Relaxed structures from a DFT study of one Na atom on free-standing monolayer h-BN with a four-atom hole (one N and its three neighbours)

They can include metastable forms and reference structures, such as a clean host or a free molecule. Learned potentials proposed many of the starting structures, and made any amorphous part.

A slab (B33N35Na, net moment 1 μB), relaxed in r2SCAN+rVV10:
69
Lattice="14.9964 0 0 -7.4982 12.9873 0 0 0 14" pbc="T T F"
N 6.244 2.164 6.622
N 8.739 2.162 6.616
N 11.229 2.169 6.639
B 5.002 2.892 6.626
B 7.496 2.883 6.605
B 9.992 2.883 6.619
N 4.995 4.331 6.641
N 7.492 4.326 6.591
N 9.99 4.329 6.615
B 6.245 5.046 6.62
B 8.744 5.044 6.605
N 6.24 6.487 6.642
N 8.74 6.488 6.623
B 7.489 7.2 6.628
N 4.988 0.005 6.733
N 9.993 0 6.681
N 12.474 0.012 6.738
B 6.244 0.725 6.678
B 8.746 0.72 6.656
B 11.264 0.728 6.676
N 3.754 2.177 6.654
N 13.72 2.17 6.731
B 12.494 2.859 6.672
N 12.489 4.324 6.677
B -1.259 5.032 6.726
B 11.243 5.043 6.654
B 3.746 5.051 6.703
N -1.258 6.488 6.733
N 1.239 6.489 6.748
N 3.74 6.493 6.713
N 11.239 6.493 6.683
B -2.51 7.212 6.72
B -0.012 7.213 6.745
B 2.49 7.215 6.739
B 4.992 7.208 6.704
B 9.987 7.208 6.678
N 7.485 8.638 6.656
N -2.517 8.664 6.742
N -0.012 8.659 6.749
N 2.493 8.661 6.749
N 9.982 8.655 6.735
B -1.264 9.382 6.745
B 1.241 9.382 6.747
N -1.269 10.826 6.742
N 1.245 10.823 6.736
B -0.008 11.545 6.722
B 2.505 11.552 6.729
N -0.009 12.986 6.684
B 3.741 0.751 6.751
B -0.035 2.812 6.775
B 2.51 2.884 6.769
N -0.003 4.308 6.76
N 2.498 4.333 6.758
B 1.238 5.039 6.763
N 4.989 8.648 6.76
B -3.772 9.385 6.759
B 3.748 9.386 6.766
B 6.251 9.362 6.772
B 8.714 9.362 6.753
N -3.783 10.836 6.781
N 3.761 10.827 6.764
B -5.07 11.579 6.838
B -2.521 11.552 6.759
B 5.04 11.602 6.78
N 2.554 0.002 6.963
N 1.272 2.232 6.98
N 6.196 10.76 6.982
N 8.767 10.765 6.968
Na 14.827 0.094 7.409

A slab (B33N35Na, net moment 1 μB), relaxed in r2SCAN+rVV10:
69
Lattice="14.9964 0 0 -7.4982 12.9873 0 0 0 14" pbc="T T F"
N 4.986 0.008 6.797
N 7.497 0 6.788
N 10.007 0.008 6.799
B 6.244 0.725 6.788
B 8.75 0.725 6.79
B 11.265 0.75 6.807
B 3.729 0.75 6.803
N 1.301 2.134 6.835
N 13.694 2.134 6.847
N 3.775 2.18 6.779
N 6.253 2.166 6.779
N 8.741 2.166 6.783
N 11.219 2.18 6.786
B -0.001 2.72 6.8
B 2.513 2.855 6.796
B 5.012 2.894 6.775
B 7.497 2.887 6.776
B 9.983 2.894 6.782
B 12.481 2.855 6.804
N -0.001 4.255 6.785
N 2.5 4.316 6.788
N 5.001 4.333 6.774
N 7.497 4.329 6.771
N 9.993 4.333 6.781
N 12.494 4.316 6.795
B -1.246 5.011 6.789
B 1.244 5.011 6.786
B 3.749 5.045 6.779
B 6.248 5.05 6.771
B 8.746 5.05 6.775
B 11.245 5.046 6.787
N -3.75 6.494 6.785
N -1.247 6.475 6.784
N 1.245 6.475 6.782
N 3.748 6.494 6.779
N 6.245 6.488 6.772
N 8.749 6.488 6.776
B -2.502 7.214 6.785
B -0.001 7.206 6.782
B 2.5 7.214 6.781
B 5.002 7.217 6.779
B 7.497 7.199 6.773
B 9.991 7.217 6.784
N 7.497 8.626 6.775
N -2.515 8.671 6.786
N -0.001 8.658 6.782
N 2.513 8.671 6.782
N 5.01 8.664 6.787
N 9.984 8.664 6.793
B -3.783 9.404 6.79
B -1.259 9.384 6.784
B 1.256 9.384 6.783
B 3.78 9.404 6.786
B 6.281 9.382 6.794
B 8.712 9.382 6.799
N -1.269 10.829 6.787
N 1.266 10.829 6.787
N 6.3 10.792 6.836
N 8.693 10.793 6.846
N -3.815 10.86 6.788
N 3.812 10.859 6.786
B -0.001 11.546 6.788
B -5.143 11.627 6.802
B -2.538 11.56 6.792
B 2.535 11.56 6.792
B 5.141 11.627 6.801
N 2.498 0.061 6.851
N 12.495 0.06 6.852
Na 14.994 0.001 7.229

A slab (B33N35Na, net moment 1 μB), relaxed in r2SCAN+rVV10:
69
Lattice="14.9964 0 0 -7.4982 12.9873 0 0 0 14" pbc="T T F"
N -6.211 10.776 6.726
B 11.268 0.729 6.935
N 11.242 2.174 6.906
B 9.994 2.886 6.918
B 12.496 2.877 6.919
N -2.5 4.329 6.911
N 9.996 4.329 6.905
B -1.246 5.05 6.938
B 8.745 5.045 6.925
B 11.245 5.051 6.897
N -1.251 6.497 6.937
N 8.745 6.486 6.903
N 11.245 6.494 6.886
B -2.503 7.22 6.91
B 9.993 7.21 6.875
N 7.493 8.639 6.948
N -2.507 8.665 6.921
N 9.992 8.652 6.857
B -3.763 9.388 6.9
B 8.728 9.368 6.862
N 7.497 0 6.998
N 10.003 0.003 6.959
B 6.244 0.721 7.033
B 8.75 0.721 6.968
N 1.251 2.16 7.03
N 6.248 2.164 7.034
N 8.745 2.164 6.951
N 13.742 2.169 6.952
B -0.001 2.853 6.983
B 7.496 2.882 6.985
N -0.002 4.33 6.973
N 2.497 4.328 7.042
N 4.996 4.328 7.045
N 7.496 4.326 6.971
B 1.242 5.049 7.008
B 6.247 5.045 7.011
N 1.248 6.497 7.008
N 6.246 6.486 7.016
B -0.002 7.22 6.974
B 2.499 7.219 7.038
B 7.495 7.202 6.952
N -0.002 8.664 6.978
N 2.504 8.664 7.037
B -1.255 9.385 6.958
B 1.251 9.385 7.007
N -3.773 10.83 6.95
N -1.259 10.827 6.979
N 1.255 10.826 7.004
N 3.769 10.828 7.03
B -0.002 11.546 6.995
B 2.514 11.55 7
B -5.055 11.587 6.991
B -2.517 11.552 6.998
B 5.052 11.576 7.046
N 4.97 12.978 6.986
N 4.993 0.003 7.064
B 3.726 0.726 7.13
N 3.749 2.172 7.091
B 2.497 2.876 7.058
B 4.998 2.884 7.057
B 3.748 5.05 7.051
N 3.748 6.494 7.057
B 5 7.211 7.061
N 5.004 8.655 7.093
B 3.758 9.388 7.063
B 6.266 9.371 7.076
Na -0.003 0.056 7.198
N -4.966 12.971 7.229
N 6.247 10.788 7.274

A slab (B33N35Na, net moment 1 μB), relaxed in r2SCAN+rVV10:
69
Lattice="14.9964 0 0 -7.4982 12.9873 0 0 0 14" pbc="T T F"
N 6.248 10.789 6.728
Na -0.004 0.057 6.789
N -4.965 12.972 6.768
N 4.994 0.004 6.935
B 3.727 0.727 6.868
N 3.751 2.174 6.906
B 2.498 2.877 6.938
B 4.999 2.885 6.941
B 3.749 5.051 6.95
N 3.749 6.495 6.946
B 5.001 7.212 6.943
N 5.006 8.656 6.911
B 3.759 9.389 6.941
B 6.267 9.372 6.928
N 7.498 0.001 7.003
N 10.004 0.004 7.041
B 6.245 0.722 6.966
B 8.75 0.723 7.033
N -1.253 2.171 7.047
N 1.252 2.162 6.965
N 6.249 2.165 6.965
B 0.001 2.854 7.016
B 7.497 2.883 7.018
N -0.001 4.331 7.031
N 2.498 4.329 6.957
N 4.997 4.329 6.955
N 7.497 4.327 7.033
B 6.248 5.046 6.993
B 1.244 5.05 6.995
N 1.249 6.498 6.997
N 6.247 6.487 6.988
B -0.001 7.221 7.033
B 2.5 7.22 6.966
N -0.001 8.665 7.028
N 2.505 8.665 6.967
B -1.254 9.387 7.048
B 1.252 9.386 6.998
N -1.258 10.828 7.024
N 1.256 10.828 6.999
N 3.77 10.829 6.972
B -0.001 11.547 7.007
B -5.054 11.588 7.007
B -2.516 11.553 7.003
B 2.515 11.551 7.001
B 5.053 11.577 6.954
N 4.971 12.979 7.01
B 11.269 0.731 7.064
N 8.747 2.165 7.052
N 11.243 2.175 7.097
B 9.995 2.887 7.087
B 12.497 2.879 7.085
N -2.499 4.33 7.096
N 9.997 4.33 7.103
B 8.746 5.046 7.083
B -1.244 5.051 7.069
B 11.246 5.052 7.112
N -3.75 6.495 7.125
N -1.25 6.499 7.072
N 8.746 6.487 7.106
B -2.502 7.221 7.099
B 7.496 7.203 7.053
B 9.994 7.211 7.134
N 7.494 8.64 7.056
N -2.506 8.666 7.087
N 9.993 8.654 7.15
B -3.762 9.389 7.105
B 8.729 9.369 7.141
N -3.772 10.831 7.051
N -6.211 10.777 7.272

A slab (B33N35), relaxed in r2SCAN+rVV10:
68
Lattice="14.9964 0 0 -7.4982 12.9873 0 0 0 14" pbc="T T F"
N 4.928 0.02 6.967
N 7.497 0 6.967
N 10.066 0.021 6.973
N 2.284 0.291 6.977
N 12.71 0.291 6.981
B 6.223 0.717 6.97
B 8.772 0.717 6.975
B 3.678 0.773 6.972
B 11.317 0.773 6.982
N 1.394 1.832 6.984
N 13.6 1.832 6.99
N 3.783 2.184 6.974
N 6.251 2.16 6.98
N 8.744 2.16 6.99
N 11.211 2.184 6.995
B -0.001 2.406 6.987
B 2.508 2.798 6.982
B 12.486 2.798 6.998
B 5.017 2.896 6.983
B 7.497 2.882 6.995
B 9.977 2.896 7.001
N -0.001 4.069 6.988
N 2.482 4.257 6.987
N 4.997 4.333 6.998
N 7.497 4.328 7.015
N 9.998 4.333 7.018
N 12.512 4.257 7.005
B -1.217 4.928 6.996
B 1.214 4.928 6.986
B 3.733 5.03 6.994
B 11.262 5.03 7.015
B 6.244 5.051 7.013
B 8.75 5.051 7.024
N -1.241 6.432 6.993
N 1.239 6.432 6.985
N 3.749 6.492 6.996
N 6.243 6.492 7.021
N 8.751 6.492 7.033
N 11.245 6.492 7.016
B -2.502 7.214 7
B -0.001 7.186 6.985
B 2.499 7.214 6.986
B 5.007 7.237 7.006
B 7.497 7.192 7.029
B 9.987 7.238 7.023
N 7.497 8.617 7.023
N -2.549 8.696 6.991
N -0.001 8.657 6.979
N 2.546 8.696 6.981
N 5.051 8.707 6.999
N 9.943 8.707 7.013
B -1.275 9.393 6.98
B 1.273 9.393 6.976
B 6.328 9.414 7.004
B 8.667 9.414 7.011
B -3.838 9.469 6.995
B 3.836 9.469 6.984
N -1.308 10.844 6.972
N 1.306 10.844 6.97
N 6.607 10.861 6.989
N 8.387 10.861 6.994
N -3.975 10.952 6.982
N 3.973 10.951 6.977
B -0.001 11.544 6.968
B -2.623 11.575 6.972
B 2.621 11.575 6.972
B -5.415 11.783 6.984
B 5.412 11.783 6.983
